Relaxed surfaces of Na2Si2O5 (Aem2)

Miller indices refer to the conventional cell with roughly a = 6.7 Å, b = 15.3 Å, c = 5.0 Å. A slab's termination, or an adsorbate's site, needn't be the most stable one. Unless it was free, the lattice is the bulk crystal's, which may come from another functional.

A (010) slab (8 Na, 20 O and 8 Si atoms), relaxed in r2SCAN:
36
Lattice="4.9871 0 0 0 6.6735 0 0 0 27.9721" pbc="T T F"
Na 2.02 2.378 7.472
Na 4.514 4.296 7.472
O 4.315 2.101 7.612
O 1.822 4.572 7.612
O 1.193 0.415 8.395
O 3.686 6.258 8.395
Si 4.622 0.926 8.616
Si 2.128 5.747 8.616
O 4.456 1.39 10.17
O 1.963 5.283 10.17
Si 4.625 0.931 11.723
Si 2.131 5.742 11.723
O 1.177 0.39 11.945
O 3.671 6.284 11.945
O 4.347 2.112 12.737
O 1.853 4.562 12.737
Na 2.02 2.296 12.935
Na 4.514 4.377 12.935
Na 4.514 2.296 15.037
Na 2.02 4.377 15.037
O 1.853 2.112 15.236
O 4.347 4.562 15.236
O 3.671 0.39 16.027
O 1.177 6.284 16.027
Si 2.131 0.931 16.249
Si 4.625 5.742 16.249
O 1.963 1.39 17.802
O 4.456 5.283 17.802
Si 2.128 0.926 19.356
Si 4.622 5.747 19.356
O 3.686 0.415 19.577
O 1.193 6.258 19.577
O 1.822 2.101 20.36
O 4.315 4.572 20.36
Na 4.514 2.378 20.5
Na 2.02 4.296 20.5

A (100) slab (8 Na, 20 O and 8 Si atoms), relaxed in r2SCAN:
36
Lattice="4.9871 0 0 -2.4935 7.6317 0 0 0 26.0832" pbc="T T F"
Na 2.028 0.955 7.453
Na 2.028 6.677 7.453
O 4.32 1.242 7.615
O -0.667 6.389 7.615
O -0.502 3.816 8.264
Si -0.364 2.274 8.769
Si -0.364 5.358 8.769
O 1.182 2.046 9.309
O 1.182 5.586 9.309
O 3.676 2.105 10.107
O -1.311 5.526 10.107
Si 2.126 2.275 10.64
Si 2.126 5.357 10.64
O 1.914 3.816 11.126
O 1.862 1.241 11.807
O 1.862 6.391 11.807
Na 4.512 1.059 12
Na -0.475 6.572 12
Na 2.019 1.059 14.083
Na 2.019 6.572 14.083
O 4.356 1.241 14.276
O -0.631 6.391 14.276
O -0.58 3.816 14.957
Si -0.368 2.275 15.443
Si -0.368 5.357 15.443
O 1.182 2.105 15.976
O 1.182 5.526 15.976
O 3.676 2.046 16.775
O -1.311 5.586 16.775
Si 2.129 2.274 17.315
Si 2.129 5.358 17.315
O 1.992 3.816 17.819
O 1.826 1.242 18.468
O 1.826 6.389 18.468
Na 4.522 0.955 18.63
Na -0.465 6.677 18.63

A (111) slab (12 Na, 30 O and 12 Si atoms), relaxed in r2SCAN with the first 18 atoms held:
54
Lattice="8.0287 0 0 -1.5489 8.1858 0 0 0 25.7418" pbc="T T F"
Na 3.301 2.841 11.275
O 2.599 0.64 11.47
O 5.534 3.01 11.842
Na 2.527 5.913 12
Si 5.656 7.679 12.143
O 4.76 6.393 12.347
O -0.853 7.459 12.687
Si 2.109 0.048 12.924
O 6.534 0.753 12.967
Si 6.431 2.395 12.989
O -0.078 2.981 12.961
O 2.4 3.936 13.146
Na 4.533 4.594 13.742
O 1.626 7.319 13.65
Si 1.335 2.949 13.771
O 1.824 1.381 13.851
O 5.759 2.757 14.45
Na 3.759 7.665 14.467
Na 3.463 7.922 7.518
O 2.963 5.782 7.636
O 6.993 0.39 8.051
Na 3.921 3.474 8.115
O 0.724 4.788 8.649
O 6.182 3.755 8.656
Si -0.828 4.905 8.707
Si 2.229 5.538 9.001
O 1.44 0.356 9.094
O 6.569 6.303 9.072
Si 6.406 7.977 9.108
O 3.892 1.293 9.219
Na 6.012 1.8 9.777
Si 2.866 0.276 9.87
O 1.803 6.895 9.868
O 2.995 4.585 10.021
O 7.315 0.029 10.606
Na 5.123 4.942 10.667
Na 1.904 5.542 14.994
O 0.987 3.429 15.32
O 4.057 5.743 15.625
Na 2.569 0.559 15.919
Si 5.642 2.226 16.016
O 4.788 0.908 16.194
O 7.173 1.985 16.553
Si 0.546 2.762 16.778
O 5.011 3.502 16.825
O 0.842 6.631 16.842
Si 4.712 5.134 16.945
O 6.254 5.86 17.068
Si -0.241 5.595 17.2
O 1.696 1.956 17.454
Na 2.989 7.283 17.582
O 0.181 4.142 17.672
O 3.898 5.364 18.278
Na 3.203 3.235 18.434
